Relaxed structures: Pnma YScO3(100) on Fd-3m Si(100)

2 cells of YScO3(100) on 6 of Si(100), with [001] along [001]; the film is strained by +3.3% and +0.3% in the plane and −1.1% along its normal. The learned potential PET-MAD placed the film on the substrate, for up to three pairs of terminations. DFT then relaxed up to 6 Å on each side of the interface, with the rest of the substrate held and the rest of the film rigid, and the same atoms of each slab alone.

The interface (12 H, 84 O, 28 Sc, 102 Si and 28 Y atoms), relaxed in r2SCAN+rVV10:
254
Lattice="3.8403 3.8403 0 -11.5209 11.5209 0 0 0 57.6" pbc="T T F"
H -1.918 5.5 7.215
H 1.923 5.5 7.215
H -5.758 9.34 7.215
H -1.918 9.34 7.215
H -9.598 13.18 7.215
H -5.758 13.18 7.215
H -1.926 3.691 8.365
H 1.915 3.691 8.365
H -5.766 7.531 8.365
H -1.926 7.531 8.365
H -9.606 11.371 8.365
H -5.766 11.371 8.365
Si -1.92 2.223 8.589
Si 1.92 2.223 8.589
Si -5.761 6.063 8.589
Si -1.92 6.063 8.589
Si -9.601 9.904 8.589
Si -5.761 9.904 8.589
Si -0.001 1.895 9.88
Si -3.842 5.736 9.88
Si -0.001 5.736 9.88
Si -7.682 9.576 9.88
Si -3.842 9.576 9.88
Si -7.682 13.416 9.88
Si 0 3.818 11.236
Si -3.84 7.658 11.236
Si 0 7.658 11.236
Si -7.68 11.498 11.236
Si -3.84 11.498 11.236
Si -7.68 15.339 11.236
Si -1.92 3.842 12.593
Si 1.92 3.842 12.593
Si -5.761 7.683 12.593
Si -1.92 7.683 12.593
Si -9.601 11.523 12.593
Si -5.761 11.523 12.593
Si -1.92 1.92 13.947
Si 1.92 1.92 13.947
Si -5.76 5.76 13.947
Si -1.92 5.76 13.947
Si -9.601 9.601 13.947
Si -5.76 9.601 13.947
Si 0 1.92 15.305
Si -3.84 5.76 15.305
Si 0 5.76 15.305
Si -7.681 9.601 15.305
Si -3.84 9.601 15.305
Si -7.681 13.441 15.305
Si 0 0 16.663
Si -3.84 3.84 16.663
Si 0 3.84 16.663
Si -7.681 7.681 16.663
Si -3.84 7.681 16.663
Si -7.681 11.521 16.663
Si -1.92 3.84 18.02
Si 1.92 3.84 18.02
Si -5.76 7.681 18.02
Si -1.92 7.681 18.02
Si -9.601 11.521 18.02
Si -5.76 11.521 18.02
Si -1.92 1.92 19.378
Si 1.92 1.92 19.378
Si -5.76 5.76 19.378
Si -1.92 5.76 19.378
Si -9.601 9.601 19.378
Si -5.76 9.601 19.378
Si 0 1.92 20.736
Si -3.84 5.76 20.736
Si 0 5.76 20.736
Si -7.681 9.601 20.736
Si -3.84 9.601 20.736
Si -7.681 13.441 20.736
Si 0 0 22.094
Si -3.84 3.84 22.094
Si 0 3.84 22.094
Si -7.681 7.681 22.094
Si -3.84 7.681 22.094
Si -7.681 11.521 22.094
Si -1.92 3.84 23.451
Si 1.92 3.84 23.451
Si -5.76 7.681 23.451
Si -1.92 7.681 23.451
Si -9.601 11.521 23.451
Si -5.76 11.521 23.451
Si -1.92 1.92 24.809
Si 1.92 1.92 24.809
Si -5.76 5.76 24.809
Si -1.92 5.76 24.809
Si -9.601 9.601 24.809
Si -5.76 9.601 24.809
Si 0.013 5.798 26.115
Si -3.84 9.58 26.107
Si -7.683 13.434 26.136
Si 0.002 1.923 26.239
Si -3.852 5.762 26.21
Si -7.683 9.606 26.211
Si -3.803 3.808 27.548
Si 0.006 3.961 27.51
Si -3.854 7.736 27.53
Si -3.836 11.433 27.484
Si -7.745 11.573 27.554
Si -7.651 15.276 27.564
Si 1.915 3.832 28.848
Si -5.764 11.484 28.813
Si -1.883 3.959 28.927
Si -5.794 7.697 28.908
Si -1.924 7.696 28.879
Si -9.609 11.508 29.038
Si -1.179 1.978 29.846
Si 1.202 1.982 30.144
Si -5.12 5.755 30.09
Si -8.8 9.444 30.104
Si -2.677 5.893 30.214
Si -6.366 9.625 30.154
O -1.79 9.45 31.713
O -5.213 12.797 31.741
O 0.341 6.865 31.782
O -2.469 6.148 31.937
O -7.645 15.116 31.972
Y -6.695 7.795 32.469
Y -0.877 1.764 32.568
O -8.091 12.039 32.564
Sc -9.032 13.909 32.602
Sc -0.39 5.342 32.651
Sc -3.259 8.28 32.689
Sc -6.31 11.19 32.651
O 1.307 4.24 33.009
Y -3.806 4.633 33.037
O -4.253 10.067 32.967
Y -9.757 10.698 33.047
O -1.367 3.752 33.725
O -4.844 7.484 33.727
O -6.903 9.515 33.817
O 0.95 1.648 33.913
O -2.116 8.465 34.29
O -0.165 6.39 34.416
O -5.824 12.111 34.427
O -8.002 14.294 34.505
Y -4.914 9.581 35.143
Y 0.917 3.706 35.159
O -3.313 5.334 35.177
O -9.091 11.033 35.248
Sc -2.36 3.353 35.488
Sc -5.219 6.272 35.483
Sc -8.148 9.165 35.499
Sc -11.014 12.006 35.555
O -1.437 1.451 35.776
O -7.146 7.186 35.761
Y -7.57 12.584 35.819
Y -1.791 6.805 35.874
O -0.812 4.139 36.607
O -4.469 7.833 36.579
O -6.56 9.864 36.642
O 1.217 2.073 36.686
O 0.319 6.863 37.215
O -1.753 8.935 37.213
O -5.442 12.623 37.215
O -7.513 14.696 37.213
Y -0.857 2.016 37.98
O -2.399 6.229 38
Y -6.617 7.776 37.98
O -8.159 11.99 38
Sc -0.46 5.285 38.323
Sc -3.34 8.169 38.323
Sc -6.22 11.046 38.323
Sc -9.101 13.929 38.323
O 1.479 4.342 38.643
O -4.282 10.102 38.643
Y -3.902 4.716 38.662
Y -9.662 10.477 38.662
O 0.835 1.64 39.432
O -1.236 3.708 39.43
O -4.925 7.401 39.432
O -6.997 9.469 39.43
O -0.126 6.438 40.039
O -2.198 8.51 40.042
O -5.887 12.199 40.039
O -7.958 14.27 40.042
Y 0.897 3.754 40.809
O -3.322 5.301 40.827
Y -4.864 9.515 40.809
O -9.083 11.061 40.827
Sc -2.38 3.364 41.148
Sc -5.259 6.246 41.148
Sc -8.14 9.124 41.148
Sc -11.019 12.006 41.148
O 2.401 5.269 41.469
Y -1.818 6.817 41.49
O -3.359 11.03 41.469
Y -7.578 12.578 41.49
O 1.279 2.063 42.256
O -0.793 4.129 42.26
O -4.481 7.824 42.256
O -6.553 9.89 42.26
O 0.319 6.863 42.868
O -1.753 8.935 42.867
O -5.442 12.623 42.868
O -7.513 14.696 42.867
Y -0.857 2.016 43.633
Y -6.617 7.776 43.633
O -2.399 6.229 43.653
O -8.159 11.99 43.653
Sc -0.46 5.285 43.976
Sc -3.34 8.169 43.976
Sc -6.22 11.046 43.976
Sc -9.101 13.929 43.976
O 1.479 4.342 44.296
Y -3.902 4.716 44.316
O -4.282 10.102 44.296
Y -9.662 10.477 44.316
O 0.835 1.64 45.085
O -1.236 3.708 45.084
O -4.925 7.401 45.085
O -6.997 9.469 45.084
O -0.112 6.464 45.645
O -2.163 8.514 45.646
O -5.872 12.225 45.645
O -7.923 14.274 45.646
Y 0.885 3.751 46.437
Y -4.876 9.511 46.437
O -3.342 5.287 46.578
O -9.103 11.047 46.578
Sc 0.459 0.476 46.801
Sc -2.391 3.322 46.804
Sc -5.302 6.236 46.801
Sc -8.151 9.082 46.804
Y -1.78 6.846 47.148
Y -7.541 12.607 47.148
O 2.397 5.264 47.164
O -3.364 11.025 47.164
O 1.31 2.061 47.828
O -0.806 4.177 47.826
O -4.45 7.822 47.828
O -6.566 9.938 47.826
O 0.226 6.804 48.455
O -1.823 8.853 48.456
O -5.535 12.565 48.455
O -7.584 14.614 48.456
Y -0.974 1.891 49.427
O -2.267 6.36 49.392
Y -6.734 7.651 49.427
O -8.027 12.121 49.392
Sc 2.21 2.364 49.555
Sc -0.502 5.077 49.554
Sc -3.55 8.124 49.555
Sc -6.263 10.837 49.554
Y -3.757 4.871 49.695
Y -9.518 10.632 49.695
O 1.367 4.233 49.91
O -4.394 9.994 49.91
O 0.91 1.09 50.388
O -1.778 3.775 50.384
O -4.851 6.851 50.388
O -7.539 9.535 50.384

The strained slab of Pnma YScO3(100) alone (84 O, 28 Sc and 28 Y atoms), relaxed in r2SCAN+rVV10:
140
Lattice="3.8403 3.8403 0 -11.5209 11.5209 0 0 0 32" pbc="T T F"
O 0.852 6.803 6.768
O -1.831 9.485 6.772
O -4.91 12.565 6.769
O -7.593 15.248 6.771
O -2.294 6.343 7.24
O -8.055 12.104 7.24
Y -1.006 1.87 7.456
Y -6.767 7.63 7.455
Sc -0.424 5.506 7.599
Sc -3.133 8.213 7.6
Sc -6.184 11.266 7.599
Sc -8.893 13.974 7.601
Y -3.79 4.841 7.731
O -4.42 9.979 7.747
Y -9.553 10.604 7.731
O 1.341 4.219 7.75
O 0.912 1.732 8.689
O -1.146 3.792 8.688
O -4.851 7.493 8.688
O -6.906 9.55 8.687
O -0.116 6.427 9.318
O -2.232 8.527 9.328
O -5.873 12.179 9.321
O -7.982 14.285 9.324
Y 0.867 3.742 9.999
O -3.311 5.329 9.987
Y -4.892 9.504 9.998
O -9.07 11.089 9.987
Sc -2.366 3.428 10.344
Sc -5.213 6.273 10.346
Sc -8.125 9.187 10.344
Sc -10.971 12.032 10.347
O -1.415 1.464 10.548
O -7.175 7.226 10.551
Y -1.802 6.84 10.722
Y -7.559 12.598 10.722
O 1.247 2.078 11.499
O -0.802 4.13 11.497
O -4.512 7.838 11.499
O -6.562 9.891 11.497
O 0.324 6.883 12.068
O -1.747 8.955 12.066
O -5.436 12.643 12.068
O -7.508 14.716 12.066
Y -0.851 2.036 12.833
Y -6.611 7.796 12.833
O -2.393 6.249 12.853
O -8.154 12.01 12.853
Sc 2.426 2.428 13.176
Sc -0.454 5.305 13.176
Sc -3.335 8.189 13.176
Sc -6.214 11.066 13.176
O 1.484 4.362 13.496
Y -3.896 4.736 13.515
O -4.276 10.122 13.496
Y -9.657 10.497 13.515
O 0.841 1.66 14.285
O -1.231 3.728 14.283
O -4.92 7.421 14.285
O -6.991 9.488 14.283
O -0.121 6.458 14.893
O -2.192 8.53 14.895
O -5.881 12.219 14.893
O -7.952 14.29 14.895
Y 0.902 3.774 15.662
O -3.317 5.321 15.681
Y -4.858 9.535 15.662
O -9.077 11.081 15.681
Sc -2.374 3.384 16.001
Sc -5.253 6.266 16.001
Sc -8.135 9.144 16.001
Sc -11.014 12.026 16.001
O -1.433 1.449 16.322
Y -1.812 6.837 16.343
O -7.194 7.209 16.322
Y -7.572 12.598 16.343
O 1.285 2.083 17.109
O -0.787 4.149 17.113
O -4.476 7.844 17.109
O -6.548 9.91 17.113
O 0.324 6.883 17.721
O -1.747 8.955 17.72
O -5.436 12.643 17.721
O -7.508 14.716 17.72
Y -0.851 2.036 18.486
O -2.393 6.249 18.506
Y -6.611 7.796 18.486
O -8.154 12.01 18.506
Sc 2.426 2.428 18.829
Sc -0.454 5.305 18.829
Sc -3.335 8.189 18.829
Sc -6.214 11.066 18.829
O 1.484 4.362 19.149
O -4.276 10.122 19.149
Y -3.896 4.736 19.169
Y -9.657 10.497 19.169
O 0.841 1.66 19.938
O -1.231 3.728 19.937
O -4.92 7.421 19.938
O -6.991 9.488 19.937
O -0.106 6.484 20.498
O -2.157 8.534 20.499
O -5.867 12.245 20.498
O -7.918 14.294 20.499
Y 0.89 3.77 21.29
Y -4.87 9.531 21.29
O -3.337 5.307 21.431
O -9.097 11.067 21.431
Sc 0.464 0.496 21.654
Sc -2.385 3.342 21.657
Sc -5.296 6.256 21.654
Sc -8.146 9.102 21.657
O -1.438 1.444 22.017
Y -1.775 6.866 22.001
O -7.198 7.204 22.017
Y -7.535 12.627 22.001
O 1.316 2.081 22.681
O -0.8 4.197 22.68
O -4.445 7.842 22.681
O -6.561 9.958 22.68
O 0.231 6.824 23.308
O -1.818 8.873 23.309
O -5.529 12.584 23.308
O -7.578 14.634 23.309
O -2.262 6.38 24.246
O -8.022 12.141 24.246
Y -0.968 1.911 24.28
Y -6.729 7.671 24.28
Sc 2.216 2.384 24.408
Sc -0.496 5.097 24.407
Sc -3.545 8.144 24.408
Sc -6.257 10.857 24.407
Y -3.751 4.891 24.548
Y -9.512 10.651 24.548
O 1.372 4.253 24.763
O -4.388 10.014 24.763
O 0.915 1.11 25.241
O -1.773 3.795 25.237
O -4.845 6.87 25.241
O -7.533 9.555 25.237
